Relaxed crystal structures

Tl2ZrCl6 (Fm-3m), relaxed in r2SCAN:
{"group": "Fm-3m", "cell": {"a": 10.069}, "sites": [["Tl", "8c", 0.25, 0.25, 0.25], ["Zr", "4a", 0, 0, 0], ["Cl", "24e", 0.2452, 0, 0]]}

ZrTi2O6 (P42/mnm), relaxed in r2SCAN:
{"group": "P4_2/mnm", "cell": {"a": 4.686, "c": 9.172}, "sites": [["Zr", "2a", 0, 0, 0], ["Ti", "4e", 0, 0, 0.3333], ["O", "4f", 0.3144, 0.3144, 0], ["O", "8j", 0.2998, 0.2998, 0.3235]]}

ZrSn2S6 (P-31m), relaxed in r2SCAN:
{"group": "P-31m", "cell": {"a": 6.397, "c": 6.287}, "sites": [["Zr", "1a", 0, 0, 0], ["Sn", "2c", "1/3", "2/3", 0], ["S", "6k", 0.337, 0, 0.2314]]}

Hf2ZrS6 (P-31m), relaxed in r2SCAN:
{"group": "P-31m", "cell": {"a": 6.343, "c": 6.124}, "sites": [["Zr", "1a", 0, 0, 0], ["Hf", "2c", "1/3", "2/3", 0], ["S", "6k", 0.3362, 0, 0.2341]]}

Hf2ZrSe6 (P-31m), relaxed in r2SCAN:
{"group": "P-31m", "cell": {"a": 6.556, "c": 6.449}, "sites": [["Zr", "1a", 0, 0, 0], ["Hf", "2c", "1/3", "2/3", 0], ["Se", "6k", 0.336, 0, 0.2413]]}

ZrTi2O6 (Imma), relaxed in r2SCAN:
{"group": "Imma", "cell": {"a": 6.606, "b": 18.366, "c": 6.663}, "sites": [["Zr", "4a", 0, 0, 0], ["Zr", "4e", 0, 0.25, 0.4764], ["Ti", "8h", 0, 0.0831, 0.4878], ["Ti", "8h", 0, 0.1668, 0.977], ["O", "8h", 0, 0.0015, 0.3139], ["O", "8h", 0, 0.1587, 0.2986], ["O", "8h", 0, 0.1653, 0.6968], ["O", "8i", 0.1855, 0.25, 0.0056], ["O", "16j", 0.2, 0.0883, 0.9932]]}

ZrTi2O6 (I-42d), relaxed in r2SCAN:
{"group": "I-42d", "cell": {"a": 6.635, "c": 18.369}, "sites": [["Zr", "8d", 0.2306, 0.25, 0.125], ["Ti", "16e", 0.2324, 0.7413, 0.5419], ["O", "16e", 0.0487, 0.2445, 0.2158], ["O", "16e", 0.0525, 0.245, 0.5395], ["O", "16e", 0.0642, 0.2451, 0.8761]]}

Hf2ZrS6 (C2/m), relaxed in r2SCAN:
{"group": "C2/m", "cell": {"a": 19.029, "b": 3.662, "c": 6.123, "beta": 90.01}, "sites": [["Zr", "2a", 0, 0, 0], ["Hf", "4i", 0.333, 0, -0.0006], ["S", "4i", 0.1122, 0, 0.2345], ["S", "4i", 0.4433, 0, 0.2348], ["S", "4i", 0.7779, 0, 0.2333]]}

ZrSn2S6 (C2/m), relaxed in r2SCAN:
{"group": "C2/m", "cell": {"a": 19.235, "b": 3.673, "c": 6.239, "beta": 88.91}, "sites": [["Zr", "2a", 0, 0, 0], ["Sn", "4i", 0.3332, 0, -0.0023], ["S", "4i", 0.1112, 0, 0.235], ["S", "4i", 0.4437, 0, 0.233], ["S", "4i", 0.7778, 0, 0.2323]]}

ZrSn2S6 (P-3m1), relaxed in r2SCAN:
{"group": "P-3m1", "cell": {"a": 3.679, "c": 18.607}, "sites": [["Zr", "1a", 0, 0, 0], ["Sn", "2c", 0, 0, 0.3317], ["S", "2d", "1/3", "2/3", 0.0775], ["S", "2d", "1/3", "2/3", 0.4101], ["S", "2d", "1/3", "2/3", 0.7468]]}

ZrSn2S6 (P21/m), relaxed in r2SCAN:
{"group": "P2_1/m", "cell": {"a": 19.188, "b": 3.674, "c": 6.235, "beta": 89.55}, "sites": [["Zr", "2e", 0.0822, 0.25, -0.0241], ["Sn", "2e", 0.7489, 0.25, -0.0058], ["Sn", "2e", 0.4171, 0.25, 0.0029], ["S", "2e", 0.1932, 0.25, 0.2279], ["S", "2e", 0.5278, 0.25, 0.2336], ["S", "2e", 0.8594, 0.25, 0.2442], ["S", "2e", 0.6382, 0.25, 0.7623], ["S", "2e", 0.3064, 0.25, 0.7698], ["S", "2e", 0.9684, 0.25, 0.775]]}
